Relaxed structures: P63/mmc PtSn(10-10) on Pnma SrNbO3(100)

2 cells of PtSn(10-10) on 1 of SrNbO3(100), with [0001] along [001]; the film is strained by +4.0% and −2.5% in the plane and −0.1% along its normal. The learned potential PET-MAD placed the film on the substrate, for up to three pairs of terminations. DFT then relaxed up to 6 Å on each side of the interface, with the rest of the substrate held and the rest of the film rigid, and the same atoms of each slab alone.

The interface (10 Nb, 30 O, 16 Pt, 16 Sn and 10 Sr atoms), relaxed in r2SCAN+rVV10:
82
Lattice="5.6838 0 0 0 8.0514 0 0 0 43.2" pbc="T T F"
Sr 5.605 6.038 7.585
O 1.275 4.211 8.568
O 1.273 7.862 8.569
O 4.202 4.373 8.8
O 4.206 7.699 8.797
Sr 2.745 2.022 9.433
Nb 5.667 0.027 9.949
O 5.426 2.015 9.941
Nb 5.668 4.01 9.951
Sr 2.745 6.042 9.994
O 0.199 6.037 10.272
O 1.602 0.308 11.252
O 1.603 3.712 11.251
O 4.48 4.084 11.622
O 4.48 7.995 11.619
Sr 0.01 2.014 12.736
O 2.659 6.039 12.716
Nb 2.839 0.031 12.808
Nb 2.839 3.996 12.809
Sr 5.635 6.04 12.875
O 3.044 2.014 12.975
O 1.285 0.128 14.095
O 1.285 3.897 14.095
O 4.127 4.154 14.367
O 4.127 7.923 14.367
Nb 0 0 15.65
Sr 2.84 2.013 15.59
Nb 0 4.026 15.65
O 0.179 6.039 15.632
O 5.505 2.013 15.667
Sr 2.844 6.039 15.709
O 1.522 0.067 16.958
O 1.522 3.961 16.957
O 4.362 4.153 17.155
O 4.361 7.925 17.154
O 2.949 2.015 18.375
O 2.736 6.04 18.431
Sr 5.66 2.01 18.49
Nb 2.852 4.047 18.474
Sr 0.019 6.034 18.505
Nb 2.853 8.033 18.473
O 1.359 0.164 19.821
O 1.355 3.87 19.82
O 4.236 0.091 19.931
O 4.23 3.943 19.936
Sr 2.809 2.004 21.035
O 0.028 6.039 20.999
O 5.664 2.019 21.248
Nb 5.664 4.056 21.273
Nb 5.668 8.001 21.274
Sn 2.696 6.05 22.482
Pt 4.294 4.205 23.557
Pt 4.299 7.892 23.557
Pt 1.388 4.063 23.705
Pt 1.387 8.033 23.707
Sn 3.018 2.022 24.19
Sn 5.645 6.047 25.035
Sn 0.074 2.026 25.078
Sn 2.635 4.117 26.359
Sn 2.632 7.98 26.357
Pt 4.079 2.022 27.381
Pt 1.21 6.048 27.538
Pt 4.125 6.05 27.477
Pt 1.213 2.023 27.575
Sn 5.482 0.01 28.696
Sn 5.482 4.036 28.696
Sn 2.641 2.022 29.842
Sn 2.641 6.048 29.842
Pt 1.22 0.008 31.035
Pt 4.06 0.008 31.034
Pt 1.22 4.034 31.035
Pt 4.06 4.034 31.034
Sn 5.483 2.022 32.236
Sn 5.483 6.048 32.236
Sn 2.642 0.003 33.378
Sn 2.642 4.029 33.378
Pt 1.238 2.015 34.528
Pt 4.044 2.013 34.529
Pt 1.238 6.041 34.528
Pt 4.044 6.039 34.529
Sn 5.486 0.004 35.619
Sn 5.486 4.03 35.619

The strained slab of P63/mmc PtSn(10-10) alone (16 Pt and 16 Sn atoms), relaxed in r2SCAN+rVV10:
32
Lattice="5.6838 0 0 0 8.0514 0 0 0 25.92" pbc="T T F"
Sn 2.549 2.08 6.614
Sn 2.527 6.107 6.614
Pt 1.127 0.075 7.745
Pt 3.95 0.061 7.745
Pt 1.127 4.087 7.745
Pt 3.95 4.1 7.745
Sn 5.374 2.081 8.789
Sn 5.387 6.107 8.789
Sn 2.538 0.069 10.024
Sn 2.538 4.095 10.024
Pt 1.107 2.082 11.181
Pt 3.969 2.082 11.181
Pt 1.108 6.108 11.181
Pt 3.97 6.108 11.181
Sn 5.38 0.07 12.387
Sn 5.38 4.095 12.387
Sn 2.539 2.082 13.533
Sn 2.539 6.107 13.533
Pt 1.117 0.068 14.725
Pt 3.958 0.067 14.724
Pt 1.117 4.093 14.725
Pt 3.958 4.093 14.724
Sn 5.381 2.081 15.926
Sn 5.381 6.107 15.926
Sn 2.54 0.062 17.069
Sn 2.54 4.088 17.069
Pt 1.136 2.075 18.219
Pt 3.942 2.072 18.22
Pt 1.136 6.1 18.219
Pt 3.942 6.098 18.22
Sn 5.384 0.063 19.309
Sn 5.384 4.089 19.309

The interface (10 Nb, 30 O, 16 Pt, 16 Sn and 10 Sr atoms), relaxed in r2SCAN+rVV10:
82
Lattice="5.6838 0 0 0 8.0514 0 0 0 40.96" pbc="T T F"
O 4.549 4.094 6.572
O 4.548 7.982 6.572
Sr 0.08 2.014 7.4
Nb 3.015 4.044 7.586
Sr 0.088 6.037 7.634
O 2.626 6.039 7.561
Nb 3.015 8.032 7.587
O 2.966 2.013 7.666
O 1.205 0.122 8.789
O 1.206 3.905 8.789
O 3.987 4.153 9.293
O 3.985 7.921 9.295
Sr 2.817 2.01 10.336
Nb 5.682 0.005 10.407
O 5.512 2.014 10.44
Nb 5.682 4.022 10.408
O 0.174 6.039 10.386
Sr 2.819 6.035 10.534
O 1.557 0.128 11.705
O 1.557 3.897 11.705
O 4.399 4.154 11.978
O 4.399 7.923 11.978
Sr 0.002 2.013 13.201
O 2.663 6.039 13.243
Nb 2.842 0 13.261
O 3.021 2.013 13.278
Nb 2.842 4.026 13.261
Sr 5.681 6.039 13.32
O 1.285 0.128 14.543
O 1.285 3.897 14.543
O 4.145 4.117 14.819
O 4.145 7.961 14.819
O 0.137 6.039 16.003
Nb 0.025 0 16.148
Sr 2.877 2.013 16.055
O 5.575 2.013 16.129
Nb 0.025 4.026 16.148
Sr 2.889 6.039 16.161
O 1.752 0.037 17.129
O 1.752 3.99 17.129
O 4.55 4.128 17.728
O 4.55 7.951 17.728
O 2.96 2.014 18.738
O 2.844 6.04 18.796
Nb 2.671 0.005 18.909
Nb 2.671 4.023 18.909
Sr 5.464 2.014 19.34
Sr 5.491 6.04 19.424
O 1.107 0.032 19.799
O 1.107 3.997 19.799
Sn 3.782 0.008 21.701
Sn 3.782 4.024 21.701
Pt 2.365 2.016 22.825
Pt 5.189 2.016 22.81
Pt 2.365 6.042 22.816
Pt 5.186 6.042 22.806
Sn 0.936 0.001 23.845
Sn 0.936 4.031 23.845
Sn 3.755 2.018 25.125
Sn 3.751 6.043 25.123
Pt 5.199 0.004 26.244
Pt 5.199 4.032 26.244
Pt 2.332 0.005 26.271
Pt 2.332 4.03 26.271
Sn 0.931 2.018 27.469
Sn 0.931 6.043 27.469
Sn 3.773 0.004 28.615
Sn 3.773 4.03 28.615
Pt 2.352 2.016 29.807
Pt 5.192 2.015 29.806
Pt 2.352 6.041 29.807
Pt 5.192 6.041 29.806
Sn 0.931 0.004 31.008
Sn 0.931 4.029 31.008
Sn 3.774 2.011 32.151
Sn 3.774 6.036 32.151
Pt 2.37 4.023 33.3
Pt 5.176 4.021 33.301
Pt 2.37 8.049 33.3
Pt 5.176 8.046 33.301
Sn 0.934 2.011 34.391
Sn 0.934 6.037 34.391

The interface (10 Nb, 30 O, 16 Pt, 16 Sn and 10 Sr atoms), relaxed in r2SCAN+rVV10:
82
Lattice="5.6838 0 0 0 8.0514 0 0 0 43.2" pbc="T T F"
Sr 4.826 6.044 7.475
O 2.255 6.033 7.68
O 2.414 2.017 7.837
O 0.246 0.058 7.859
O 0.241 3.975 7.862
Nb 2.117 0.074 7.955
Nb 2.113 3.967 7.956
O 3.728 4.17 9.09
O 3.732 7.903 9.084
Nb 0.002 0.024 9.946
Nb 5.683 4.001 9.948
O 0.048 6.038 9.973
O 5.55 2.013 10.138
Sr 2.952 2.011 10.351
Sr 2.766 6.038 10.407
O 1.512 0.087 11.423
O 1.513 3.934 11.422
O 4.449 4.12 11.72
O 4.447 7.958 11.718
Nb 2.842 0 12.948
Sr 0.002 2.013 12.888
Nb 2.842 4.026 12.948
O 2.663 6.039 12.931
O 3.021 2.013 12.965
Sr 5.681 6.039 13.007
O 1.285 0.128 14.231
O 1.285 3.897 14.231
O 4.127 4.154 14.503
O 4.127 7.923 14.503
O 0.204 6.039 15.638
Sr 2.846 2.019 15.807
Nb 5.68 4.057 15.848
Nb 5.682 8.022 15.847
O 5.536 2.014 15.859
Sr 2.85 6.041 15.921
O 1.605 0.064 16.965
O 1.598 3.966 16.974
O 4.35 4.204 17.216
O 4.356 7.875 17.22
O 2.978 2.016 18.353
Sr 5.581 2.028 18.72
Nb 2.811 4.059 18.727
O 2.619 6.047 18.671
Nb 2.814 8.047 18.719
O 1.368 0.31 19.838
O 1.376 3.724 19.851
O 4.177 0.168 19.964
O 4.176 3.864 19.962
Sr 0.037 6.084 20.12
Sr 2.778 2.027 21.34
Sn 5.645 0.21 23.069
Sn 5.643 4.199 23.074
Pt 1.396 6.236 24.114
Pt 4.212 6.237 24.129
Pt 1.391 2.21 24.2
Pt 4.212 2.208 24.193
Sn 2.801 0.172 25.27
Sn 2.802 4.246 25.263
Sn 5.649 6.233 26.425
Sn 5.64 2.207 26.512
Pt 1.39 0.184 27.642
Pt 4.213 0.181 27.641
Pt 1.39 4.229 27.641
Pt 4.213 4.233 27.639
Sn 2.801 2.207 28.844
Sn 2.801 6.232 28.844
Sn 5.644 0.193 29.99
Sn 5.644 4.218 29.99
Pt 1.379 2.204 31.181
Pt 4.222 2.204 31.182
Pt 1.379 6.23 31.181
Pt 4.222 6.23 31.182
Sn 2.802 0.192 32.383
Sn 2.802 4.218 32.383
Sn 5.645 2.199 33.526
Sn 5.645 6.225 33.526
Pt 1.363 0.184 34.677
Pt 4.241 0.186 34.676
Pt 1.363 4.209 34.677
Pt 4.241 4.212 34.676
Sn 2.805 2.2 35.767
Sn 2.805 6.226 35.767

The slab of Pnma SrNbO3(100) alone (10 Nb, 30 O and 10 Sr atoms), relaxed in r2SCAN+rVV10:
50
Lattice="5.6838 0 0 0 8.0514 0 0 0 26.88" pbc="T T F"
Sr 4.826 6.044 6.673
O 2.255 6.033 6.878
O 2.414 2.017 7.034
O 0.246 0.058 7.057
O 0.241 3.975 7.06
Nb 2.117 0.074 7.153
Nb 2.113 3.967 7.154
O 3.728 4.17 8.288
O 3.732 7.903 8.281
Nb 0.002 0.024 9.144
Nb 5.683 4.001 9.145
O 0.048 6.038 9.171
O 5.55 2.013 9.335
Sr 2.952 2.011 9.549
Sr 2.766 6.038 9.605
O 1.512 0.087 10.621
O 1.513 3.934 10.62
O 4.449 4.12 10.918
O 4.447 7.958 10.915
Nb 2.842 0 12.146
Sr 0.002 2.013 12.086
Nb 2.842 4.026 12.146
O 2.663 6.039 12.128
O 3.021 2.013 12.163
Sr 5.681 6.039 12.205
O 1.285 0.128 13.429
O 1.285 3.897 13.429
O 4.127 4.154 13.701
O 4.127 7.923 13.701
O 0.202 6.038 14.836
Sr 2.818 2.013 14.939
Nb 0.002 4.059 15.002
Nb 0.002 8.018 15.001
O 5.496 2.013 15.089
Sr 2.854 6.038 15.067
O 1.639 0.043 16.15
O 1.639 3.982 16.151
O 4.439 4.311 16.532
O 4.44 7.765 16.533
O 2.996 2.013 17.519
Sr 5.566 2.014 17.81
Nb 2.814 4.047 17.858
O 2.59 6.039 17.87
Nb 2.814 8.031 17.856
Sr 5.596 6.045 18.375
O 1.334 0.334 18.984
O 1.335 3.69 18.986
O 4.105 0.203 19.217
O 4.105 3.821 19.217
Sr 2.723 2.012 20.233
